Relaxed structures: amorphous P5Se68S27

A learned potential made each cell by melting and quenching, and DFT then relaxed it at 0 K.

A cell of the glass, with its volume free (P4S27Se67), relaxed in r2SCAN+rVV10:
98
Lattice="14.4278 0 0 0 14.4278 0 0 0 14.4278" pbc="T T T"
S 2.632 7.895 0.23
Se 2.987 10.081 0.277
S 1.445 2.23 0.907
Se 4.828 3.708 1.136
Se 0.054 12.239 1.084
Se 4.75 0.121 1.2
Se 8.858 11.111 1.375
Se 12.344 11.366 1.499
Se 10.892 3.415 1.667
S 14.076 5.291 1.708
Se 6.053 5.499 1.944
Se 3.162 13.049 2.037
Se 10.263 5.573 2.088
Se 14.11 2.074 2.235
S 1.537 5.66 2.428
S 0.127 8.807 2.761
Se 9.25 9.285 2.772
Se 6.469 0.172 2.862
S 10.891 0.32 2.956
Se 4.397 6.594 3.301
Se 7.156 8.371 3.265
Se 14.216 14.386 3.356
Se 9.724 2.185 3.46
P 2.241 3.876 3.516
Se 12.702 10.005 3.456
S 11.794 6.318 3.596
S 1.696 9.525 3.69
Se 6.085 2.264 3.831
Se 2.053 14.095 3.865
P 10.164 13.465 4.524
S 3.785 4.957 4.617
Se 5.226 11.929 4.743
Se 10.659 7.495 5.046
S 8.595 0.193 5.129
Se 0.555 3.695 5.156
Se 14.029 11.369 5.283
Se 4.427 1.7 5.425
P 6.936 8.968 5.482
Se 1.9 8.208 5.668
Se 4.84 9.841 5.71
S 7.798 5.615 5.806
Se 14.397 7.036 5.756
S 8.403 10.049 6.099
S 11.491 13.777 6.264
Se 6.206 13.222 6.472
Se 9.793 6.015 6.681
Se 6.436 7.068 6.703
Se 12.188 11.745 6.663
Se 1.66 11.809 6.983
Se 1.724 3.43 7.163
S 5.143 2.527 7.339
Se 2.591 13.929 7.448
Se 13.03 7.935 7.536
Se 8.712 2.395 7.62
Se 2.456 5.388 8.2
Se 4.629 13.031 8.214
Se 6.745 1.279 8.266
S 12.443 3.908 8.388
S 6.376 10.101 8.939
Se 8.457 4.312 9.018
S 3.59 8.596 9.025
Se 9.231 11.809 8.972
S 0.127 7.998 9.134
Se 0.794 11.211 9.167
S 13.543 2.497 9.369
Se 0.784 5.989 9.767
Se 11.705 5.317 9.922
S 5.29 5.566 9.948
Se 14.41 13.215 9.954
Se 8.919 14.032 9.985
Se 12.007 1.095 10.133
S 8.084 10.43 10.129
P 4.804 9.554 10.194
Se 1.931 0.016 10.699
S 9.901 4.258 10.669
Se 5.504 3.609 10.945
Se 6.815 6.87 10.858
Se 3.602 11.242 11.089
Se 10.619 8.59 11.791
S 11.333 12.018 11.814
Se 5.568 8.453 12.045
Se 5.763 14.17 11.972
S 3.627 3.383 12.098
Se 8.088 13.775 12.104
Se 12.371 10.084 12.214
Se 11.495 1.798 12.322
Se 1.958 7.442 12.599
Se 4.863 12.182 12.837
Se 14.093 7.104 13.031
Se 1.972 14.365 13.003
S 0.887 1.885 13.414
Se 12.583 0.189 13.636
S 9.435 8.3 13.632
S 11.045 12.994 13.585
Se 1.063 10.973 13.75
Se 3.61 4.768 13.776
Se 14.036 4.948 13.949
Se 8.015 9.957 13.884

A cell of the glass, with its volume free (P6S27Se69), relaxed in r2SCAN+rVV10:
102
Lattice="14.5517 0 0 0 14.5517 0 0 0 14.5517" pbc="T T T"
P 14.268 4.226 0.163
S 6.543 10.658 0.16
Se 9.508 4.103 0.286
Se 8.611 11.402 0.5
P 13.296 11.46 0.65
S 2.485 13.543 0.924
S 4.799 2.017 1.005
S 14.246 6.187 0.977
S 11.017 8.904 1.05
Se 3.812 8.387 1.112
S 7.529 6.816 1.176
Se 7.473 4.531 1.345
S 13.394 13.157 1.596
S 13.291 3.129 1.734
S 12.786 9.661 1.732
Se 7.934 14.207 1.806
Se 3.785 12.105 2.038
Se 9.374 9.88 2.149
S 4.007 3.48 2.267
Se 1.934 2.895 2.66
S 7.565 1.61 2.802
S 6.555 7.413 2.791
Se 10.819 5.439 3.014
Se 3.06 7.922 3.287
Se 12.945 4.552 3.405
S 6.265 10.66 3.368
Se 1.323 9.492 3.46
Se 9.594 1.915 3.775
Se 2.57 11.441 3.954
Se 11.586 12.782 4.128
Se 1.997 1.354 4.45
Se 13.877 12.053 4.397
Se 9.586 4.094 4.54
Se 8.162 7.55 4.461
S 5.844 0.153 4.729
S 12.086 8.59 4.911
P 6.433 11.708 4.978
Se 7.793 13.573 5.004
Se 6.387 4.066 5.264
Se 4.705 13.017 5.754
Se 10.388 11.903 5.888
Se 4.19 4.21 6.127
Se 13.821 7.928 6.142
Se 6.736 8.222 6.15
Se 1.13 2.453 6.353
Se 12.997 5.775 6.446
S 11.981 2.379 6.455
Se 10.642 8.562 6.548
Se 13.685 11.343 6.679
Se 13.752 1.123 6.77
Se 7.162 10.488 6.75
S 7.623 3.664 7.065
Se 10.758 6.272 7.202
Se 1.378 11.471 7.306
Se 1.824 13.763 7.348
S 8.166 1.707 7.377
S 10.592 13.488 7.539
Se 4.299 5.956 7.674
P 6.389 0.868 8.238
S 11.517 3.297 8.24
S 7.185 13.466 8.493
Se 0.857 6.758 9.198
Se 10.585 12.45 9.424
Se 5.304 12.858 9.415
Se 1.916 3.376 9.531
Se 12.534 9.084 9.492
Se 5.013 4.719 9.589
Se 11.003 1.706 9.658
Se 1.463 14.213 9.696
Se 7.325 4.959 9.799
Se 9.144 9.036 9.831
Se 3.033 1.352 9.928
S 6.986 9.237 10.061
Se 3.51 9.324 10.102
Se 12.896 12.485 10.173
Se 13.348 7.015 10.265
Se 6.528 1.551 10.5
Se 13.114 1.567 10.746
S 2.619 11.19 10.822
Se 2.423 7.384 10.863
P 13.407 10.493 11.056
Se 9.607 7.195 11.432
Se 5.486 14.175 11.43
S 6.634 10.536 11.576
Se 1.701 4.107 11.815
Se 7.561 6.296 11.796
S 11.844 10.115 12.515
Se 3.846 3.772 12.625
Se 0.58 13.952 12.732
Se 8.831 3.139 12.781
Se 3.579 11.647 12.809
Se 12.564 2.065 12.944
Se 9.378 0.883 13.108
Se 12.543 4.412 13.179
S 6.566 9.257 13.28
S 11.906 11.787 13.676
Se 0.808 7.06 13.807
P 1.719 12.56 13.804
Se 3.484 1.729 13.861
Se 7.433 14.525 14.052
Se 3.047 6.595 14.38
Se 0.698 10.618 14.399

A cell of the glass, with its volume free (P4S27Se67), relaxed in r2SCAN+rVV10:
98
Lattice="14.3542 0 0 0 14.3542 0 0 0 14.3542" pbc="T T T"
Se 8.649 6.032 0.159
Se 2.875 12.417 0.39
Se 2.859 8.56 0.471
Se 9.955 0.617 0.707
Se 6.552 11.621 0.819
Se 7.085 3.074 1.133
Se 5.244 4.692 1.104
Se 12.599 8.098 1.309
Se 6.005 1.138 1.581
Se 0.169 13.625 1.605
Se 1.731 6.943 1.767
S 8.566 11.725 1.796
Se 12.633 4.131 1.935
S 4.156 9.577 1.966
S 11.857 10.06 1.973
S 11.089 13.658 2.091
Se 2.652 2.24 2.288
P 3.502 11.57 2.271
S 12.798 0.233 2.675
Se 4.058 4.106 2.971
Se 14.305 7.858 2.951
Se 10.638 4.439 3.103
Se 10.164 9.549 3.264
S 14.303 4.391 3.378
Se 7.861 13.066 3.485
S 10.081 2.309 3.585
Se 1.635 11.119 3.574
Se 0.962 2.493 3.873
Se 5.839 1.124 4.101
S 6.836 2.951 4.635
Se 4.886 7.846 4.56
S 6.276 9.598 4.686
Se 1.744 13.126 4.768
Se 11.371 8.45 5.047
Se 12.435 12.414 5.12
Se 8.896 2.466 5.394
S 8.74 12.329 5.359
Se 9.725 6.971 5.682
Se 5.963 6.234 5.817
Se 10.515 13.597 5.786
Se 12.845 1.981 6.095
Se 5.073 12.546 6.197
Se 3.957 3.213 6.529
S 5.933 10.525 6.466
S 13.388 5.505 6.603
S 12.772 10.94 6.742
Se 2.776 12.426 6.744
Se 11.899 3.869 6.786
S 4.668 1.222 7.08
S 1.93 6.967 7.12
Se 8.438 8.206 7.287
Se 1.795 3.578 7.489
Se 12.525 7.052 7.758
S 5.183 6.747 7.905
Se 1.117 8.744 8.025
S 14.144 11.702 8.044
Se 6.523 1.419 8.32
Se 10.127 11.271 8.587
Se 0.316 0.721 8.78
Se 2.006 5.454 8.819
S 5.775 5.174 8.997
Se 9.871 8.923 8.972
Se 3.026 9.864 8.971
S 9.797 1.893 9.093
Se 9.432 5.506 9.216
Se 13.184 13.304 9.276
S 6.739 12.302 9.454
Se 2.369 14.298 9.663
P 10.076 3.51 10.139
Se 6.065 14.286 10.084
S 12.21 3.717 10.261
Se 7.411 5.9 10.318
Se 8.802 12.153 10.288
Se 12.924 5.74 10.704
P 2.574 9.396 11.133
Se 6.09 9.415 11.364
Se 3.482 4.145 11.563
S 2.211 7.563 11.619
Se 0.987 10.984 11.618
S 2.71 0.746 11.722
S 4.257 2.053 11.685
Se 11.91 0.71 11.975
Se 9.089 3.096 12.13
Se 12.57 8.811 12.081
Se 10.637 10.124 12.175
Se 4.236 10.593 12.163
Se 13.904 13.956 12.496
P 8.556 7.611 12.86
Se 10.151 13.903 13.003
Se 13.388 5.733 13.063
Se 6.297 7.862 13.144
S 6.836 12.313 13.241
Se 0.216 3.757 13.403
Se 14.222 9.891 13.357
Se 10.23 4.609 13.522
Se 2.475 4.368 13.653
S 9.432 9.287 13.827
S 0.431 0.612 14.237

A cell of the glass, with its volume free (P6S27Se69), relaxed in r2SCAN+rVV10:
102
Lattice="14.5481 0 0 0 14.5481 0 0 0 14.5481" pbc="T T T"
Se 13.65 2.755 0.177
Se 4.241 7.404 0.287
Se 5.906 0.051 0.559
S 9.673 14.517 0.664
Se 8.909 6.122 0.9
S 13.439 8.842 0.919
S 7.401 7.597 1.304
Se 1.042 12.234 1.612
Se 0.771 5.738 1.881
Se 13.582 4.183 2.094
Se 2.964 11.005 2.195
Se 8.246 4.304 2.348
P 12.067 9.656 2.353
Se 9.043 14.095 2.703
Se 2.604 4.598 2.762
Se 1.496 1.265 3.006
Se 10.206 3.232 2.96
Se 8.327 8.836 2.986
Se 2.31 9.021 3.264
Se 0.513 13.709 3.375
Se 6.62 10.358 3.474
S 11.754 7.948 3.652
S 3.57 0.93 3.792
Se 11.008 13.319 3.762
Se 13.43 10.649 3.961
S 11.326 4.435 4.452
Se 11.91 0.738 4.566
Se 2.707 5.605 4.93
Se 7.581 2.059 4.96
P 12.13 9.294 5.238
S 10.133 10.082 5.233
Se 0.492 5.733 5.571
Se 2.634 9.454 5.559
S 6.078 10.065 5.612
S 3.314 0.51 5.739
Se 3.011 12.79 5.729
Se 7.26 6.345 5.769
S 4.676 8.619 5.871
S 8.797 0.458 6.061
Se 5.827 2.874 6.219
Se 10.365 4.464 6.443
S 10.665 1.025 6.478
Se 14.518 3.646 6.525
Se 9.449 6.596 6.58
S 9.97 11.364 6.816
Se 14.214 0.206 6.925
S 12.864 8.705 6.901
Se 13.718 12.498 7.222
Se 6.442 4.842 7.384
Se 4.225 12.194 7.622
S 2.945 3.303 7.907
Se 2.797 6.688 8.072
Se 8.819 10.342 8.36
P 1.025 3.975 8.519
S 1.062 0.609 8.651
Se 7.075 0.381 8.824
S 12.231 12.401 8.896
S 10.346 8.889 9.242
Se 2.676 12.262 9.403
Se 1.858 10.075 9.466
S 0.272 2.243 9.552
S 12.454 6.522 9.595
Se 4.009 3.625 9.768
Se 5.383 9.317 9.832
Se 8.795 13.678 9.818
Se 8.563 4.438 9.975
Se 3.787 6.083 9.961
Se 7.536 6.579 10.091
Se 11.735 1.093 10.202
Se 5.32 0.048 10.35
S 13.307 12.387 10.577
Se 9.179 8.099 10.888
Se 6.346 11.146 10.93
Se 3.356 9.158 11.027
S 9.775 0.613 11.138
S 0.675 6.311 11.268
P 13.192 6.853 11.344
Se 13.346 14.541 11.453
S 5.596 1.616 11.894
Se 2.343 0.026 11.977
P 11.562 4.198 11.968
Se 13.377 9.065 12.008
Se 9.283 4.231 12.208
Se 1.255 12.663 12.511
Se 5.689 4.729 12.566
Se 10.858 12.338 12.743
Se 7.284 10.264 12.868
S 12.227 5.976 12.983
Se 5.613 7.18 13.004
Se 7.141 0.973 13.321
Se 1.06 6.209 13.454
Se 11.489 2.832 13.829
Se 2.465 3.27 13.931
P 12.152 9.436 13.88
S 10.327 8.85 14.029
S 12.487 11.507 14.004
Se 2.142 8.204 14.114
Se 4.741 12.84 14.076
Se 2.233 0.979 14.17
Se 9.067 12.605 14.165
Se 4.762 3.8 14.438
Se 5.615 10.736 14.52

A cell of the glass, with its volume free (P4S27Se67), relaxed in r2SCAN+rVV10:
98
Lattice="14.3355 0 0 0 14.3355 0 0 0 14.3355" pbc="T T T"
Se 10.627 4.502 0.092
Se 9.532 0.718 0.172
S 7.942 11.75 0.167
Se 6.136 8.008 0.276
S 7.855 6.68 0.352
S 12.689 1.58 0.685
Se 3.989 2.342 1.113
S 9.655 11.613 1.292
Se 6.147 11.74 1.443
S 0.625 12.917 1.498
Se 7.186 3.628 1.995
S 5.059 4.12 1.963
Se 11.892 4.9 2.002
Se 1.028 5.925 2.003
S 0.973 9.489 1.989
S 9.489 9.893 2.403
Se 14.056 7.751 2.569
Se 3.914 8.382 2.635
Se 6.091 13.789 2.649
S 3.248 11.438 3.019
Se 1.824 13.12 3.352
Se 6.049 8.888 3.49
Se 12.41 11.889 3.541
S 10.367 4.967 3.633
P 2.257 9.674 3.677
Se 7.589 2.296 3.933
S 11.833 14.015 3.852
P 13.675 0.756 4.001
S 6.757 6.938 4.339
S 12.701 2.581 4.416
Se 10.499 7.009 4.395
Se 9.093 10.676 4.411
Se 4.287 2.445 4.622
Se 2.117 3.412 4.581
S 2.726 5.541 4.639
S 6.368 13.106 4.735
Se 11.329 10.791 5.277
Se 8.061 3.763 5.661
Se 4.399 13.302 5.727
S 0.106 0.655 6.018
Se 12.243 6.879 6.028
Se 7.79 7.461 6.203
P 13.594 2.545 6.416
Se 9.519 14.173 6.356
Se 4.469 1.163 6.576
S 3.017 6.135 6.552
S 1.69 11.482 6.882
Se 6.063 4.199 6.983
Se 3.295 9.952 7.122
Se 14.075 10.474 7.077
Se 1.115 7.027 7.316
Se 6.032 8.203 7.574
Se 7.972 0.963 7.654
Se 11.402 14.207 7.793
Se 11.916 2.137 7.949
Se 6.667 10.46 7.874
Se 11.532 7.789 8.058
Se 1.508 2.157 8.644
S 7.31 4.984 8.605
Se 0.335 5.362 8.758
Se 1.781 14.077 8.863
S 3.193 9.183 9.145
Se 13.427 11.134 9.227
Se 7.466 13.488 9.151
Se 5.124 13.608 9.37
Se 10.007 10.494 9.546
Se 11.326 6.141 9.809
Se 3.691 5.878 9.912
Se 7.678 10.144 9.962
Se 7.632 3.361 10.076
S 4.239 3.749 10.305
Se 0.24 9.541 10.601
Se 0.521 2.624 10.731
Se 1.526 5.998 10.734
S 9.35 6.488 10.711
Se 4.387 10.415 10.698
Se 13.583 0.687 11.076
Se 9.984 0.826 11.09
Se 1.25 13.75 11.091
S 4.796 0.433 11.22
Se 9.924 11.822 11.561
Se 5.956 3.933 11.658
Se 10.999 2.799 11.861
Se 12.852 8.661 11.856
Se 9.391 8.281 12.025
Se 12.114 12.022 12.342
Se 3.692 8.979 12.427
Se 8.187 0.971 12.607
S 5.119 7.345 12.644
Se 5.112 13.463 12.987
Se 3.121 3.113 13.43
Se 3.085 12.378 13.366
S 12.571 10.189 13.466
Se 0.823 3.458 14.025
P 11.138 2.278 14.107
S 9.581 7.677 14.125
S 0.479 5.596 14.156
Se 1.62 14.058 14.272

A cell of the glass, with its volume free (P6S27Se69), relaxed in r2SCAN+rVV10:
102
Lattice="14.5896 0 0 0 14.5896 0 0 0 14.5896" pbc="T T T"
S 9.138 0.068 0.042
Se 2.946 9.086 0.074
Se 13.611 5.88 0.165
P 13.325 2.361 0.359
Se 2.61 13.99 0.958
Se 5 4.6 1.058
Se 9.485 8.501 1.273
Se 12.721 10.136 1.305
Se 0.452 13.297 1.306
Se 7.246 5.11 1.427
Se 12.962 4.135 1.692
Se 12.298 0.99 1.921
Se 8.39 3.086 1.904
Se 10.588 6.458 1.886
Se 5.177 9.069 2.129
P 3.004 9.811 2.231
Se 5.678 0.013 2.31
S 11.614 11.51 2.583
P 14.345 0.392 2.762
Se 3.96 13.132 2.788
S 1.044 1.766 3.082
Se 1.851 8.101 3.227
Se 5.154 2.055 3.364
Se 11.959 7 3.627
Se 9.539 13.886 3.582
Se 9.374 3.607 3.983
Se 7.729 12.469 4.301
Se 10.992 10.405 4.404
S 13.623 13.847 4.403
Se 5.502 8.801 4.51
Se 7.793 9.046 4.562
Se 8.388 6.662 4.729
S 4.657 5.037 4.778
S 0.768 12.806 4.78
Se 10.097 0.526 5.438
S 8.602 2.173 5.442
Se 1.632 9.097 5.359
S 5.057 1.446 5.507
Se 10.465 6.736 5.632
S 3.228 2.144 6.024
Se 12.635 10.781 6.005
Se 14.007 8.846 6.086
P 3.7 4.227 6.236
Se 8.423 12.004 6.474
S 1.633 4.592 6.578
S 4.766 11.756 6.615
Se 1.628 13.715 6.557
S 7.454 13.757 7.427
Se 6.828 3.757 7.602
S 5.819 8.573 7.674
Se 1.373 6.388 7.797
Se 11.277 3.507 8.015
P 4.957 10.241 8.089
P 5.582 13.084 8.07
Se 0.455 12.444 8.207
Se 4.655 4.413 8.293
Se 8.1 5.566 8.293
Se 13.601 3.397 8.401
Se 9.533 9.241 8.361
S 14.033 1.228 8.55
S 4.604 0.049 8.632
Se 2.902 9.636 8.825
Se 12.646 7.183 8.9
S 5.856 11.537 9.499
Se 11.519 12.242 9.47
Se 14.17 8.824 9.645
Se 9.421 11.201 9.63
Se 2.044 11.65 9.693
S 2.215 5.835 9.819
Se 10.546 7.671 9.797
S 10.569 3.029 10.035
S 7.983 0.763 10.207
Se 10.207 0.853 10.164
S 13.512 0.707 10.472
S 1.591 4.013 10.453
Se 7.656 4.842 10.568
Se 5.313 7.187 11.138
Se 12.512 11.58 11.5
Se 14.31 4.143 11.59
Se 0.594 14.371 11.589
Se 0.355 7.913 11.7
Se 4.928 9.363 11.745
S 4.159 13.453 11.991
Se 7.469 1.82 12.062
Se 8.335 6.434 12.106
Se 3.992 1.035 12.251
S 3.856 6.089 12.485
Se 10.592 5.961 12.64
Se 1.744 1.238 13.045
Se 12.181 13.262 13.084
S 6.816 11.671 13.192
Se 11.758 2.476 13.259
Se 4.747 4.277 13.316
S 14.339 9.32 13.274
S 6.549 9.684 13.322
Se 1.5 10.629 13.62
S 7.351 0.295 13.664
Se 0.788 4.882 13.653
Se 4.799 12.503 13.89
Se 10.162 4.013 13.96
Se 10.095 12.723 14.138
Se 11.037 9.373 14.379
